Relaxed surfaces of CdS2Pb2F2 (P42/nmc)

Miller indices refer to the conventional cell with roughly a = 4.0 Å, c = 17.9 Å. A slab's termination, or an adsorbate's site, needn't be the most stable one. Unless it was free, the lattice is the bulk crystal's, which may come from another functional.

A (103) slab (8 Cd, 16 F, 16 Pb and 16 S atoms), relaxed in r2SCAN:
56
Lattice="3.9632 0 0 0 22.0021 0 0 0 27.7629" pbc="T T F"
Pb 0 8.767 7.268
F 1.982 10.318 7.843
S 0 3.099 7.864
F 0 21.529 7.962
S 1.982 7.039 8.136
Cd 1.982 4.534 8.634
Pb 1.982 1.108 8.658
Pb 0 19.422 8.882
Cd 0 15.355 9.317
F 0 9.443 9.475
S 1.982 16.889 9.528
F 1.982 20.449 9.64
S 0 12.978 9.757
Pb 1.982 10.826 10.081
Pb 0 6.999 10.662
S 0 0.977 11.174
S 1.982 4.861 11.242
F 0 19.437 11.206
F 1.982 8.469 11.399
Cd 1.982 2.48 12.068
Pb 1.982 20.897 12.161
Cd 0 13.311 12.275
Pb 0 17.081 12.285
F 0 7.433 13.053
S 1.982 14.855 13.14
F 1.982 18.408 13.056
S 0 10.967 13.179
Pb 1.982 8.789 13.732
Pb 0 4.939 14.031
S 1.982 2.761 14.584
S 0 20.876 14.623
F 1.982 6.295 14.71
F 0 17.322 14.707
Cd 1.982 0.418 15.488
Pb 1.982 18.649 15.478
Pb 0 14.833 15.602
Cd 0 11.249 15.695
F 0 5.259 16.364
S 0 8.867 16.521
S 1.982 12.751 16.589
F 1.982 16.293 16.557
Pb 1.982 6.729 17.101
Pb 0 2.902 17.682
S 1.982 0.75 18.006
F 0 15.281 18.123
S 0 18.842 18.235
F 1.982 4.285 18.288
Cd 1.982 20.375 18.445
Pb 1.982 16.309 18.881
Cd 0 9.195 19.129
Pb 0 12.62 19.105
S 0 6.69 19.627
F 1.982 14.201 19.801
F 0 3.41 19.919
S 1.982 10.629 19.899
Pb 1.982 4.961 20.495

A (102) slab (6 Cd, 12 F, 12 Pb and 12 S atoms), relaxed in r2SCAN:
42
Lattice="3.9632 0 0 0 20.1384 0 0 0 24.7457" pbc="T T F"
Pb 0 1.976 7.251
Pb 0 11.602 7.348
F 1.982 3.26 7.592
F 1.982 13.238 7.665
S 1.982 19.962 7.986
Cd 0 18.405 8.231
S 1.982 10.03 8.447
S 0 6.092 8.809
S 0 16.195 9.151
F 0 2.461 9.384
Cd 1.982 7.672 9.39
F 0 12.649 9.41
Pb 1.982 14.081 9.794
Pb 1.982 4.317 9.885
Pb 0 10.408 11.046
Pb 0 0.396 11.077
F 1.982 1.869 11.485
F 1.982 12.01 11.45
Cd 0 16.933 11.595
S 1.982 8.408 11.877
S 1.982 18.582 12.173
S 0 4.607 12.572
S 0 14.78 12.869
Cd 1.982 6.255 13.15
F 0 1.18 13.26
F 0 11.178 13.296
Pb 1.982 2.654 13.669
Pb 1.982 12.78 13.7
Pb 0 18.871 14.861
Pb 0 9.107 14.952
F 1.982 10.539 15.336
F 1.982 0.589 15.362
Cd 0 15.516 15.356
S 1.982 6.993 15.594
S 1.982 17.096 15.936
S 0 13.158 16.299
Cd 1.982 4.783 16.514
S 0 3.226 16.76
F 0 9.95 17.081
F 0 19.928 17.153
Pb 1.982 11.586 17.397
Pb 1.982 1.074 17.495

A (104) slab (8 Cd, 16 F, 16 Pb and 16 S atoms), relaxed in r2SCAN:
56
Lattice="3.9632 0 0 0 24.3729 0 0 0 24.9871" pbc="T T F"
F 0 3.514 7.209
F 0 15.654 7.376
Cd 0 21.504 7.648
Pb 0 1.259 7.745
S 0 7.059 7.697
S 0 19.099 7.764
Pb 0 13.138 7.874
Pb 1.982 4.949 8.14
S 1.982 23.033 8.064
Pb 1.982 16.773 8.304
S 1.982 10.945 8.494
F 1.982 2.167 8.646
Cd 1.982 8.42 8.56
F 1.982 14.258 8.69
F 0 0.937 10.043
F 0 13.151 10.186
Cd 0 19.206 10.268
S 0 4.424 10.588
Pb 0 10.681 10.667
S 0 16.721 10.731
Pb 0 22.85 10.778
Pb 1.982 2.19 11.225
S 1.982 8.213 11.312
Pb 1.982 14.248 11.431
S 1.982 20.556 11.383
Cd 1.982 5.723 11.7
F 1.982 11.9 11.737
F 1.982 24.04 11.745
F 0 22.715 13.242
F 0 10.481 13.25
Cd 0 16.659 13.288
S 0 1.825 13.604
Pb 0 8.134 13.556
S 0 14.169 13.675
Pb 0 20.192 13.762
Pb 1.982 23.904 14.209
S 1.982 5.661 14.257
Pb 1.982 11.701 14.321
S 1.982 17.958 14.399
Cd 1.982 3.175 14.719
F 1.982 9.231 14.801
F 1.982 21.445 14.944
F 0 8.124 16.297
F 0 20.215 16.341
Cd 0 13.961 16.427
S 0 11.437 16.493
Pb 0 5.609 16.683
Pb 0 17.433 16.847
S 0 23.722 16.923
Pb 1.982 9.244 17.113
S 1.982 3.283 17.223
Pb 1.982 21.122 17.242
Cd 1.982 0.878 17.339
S 1.982 15.323 17.29
F 1.982 6.728 17.612
F 1.982 18.868 17.778
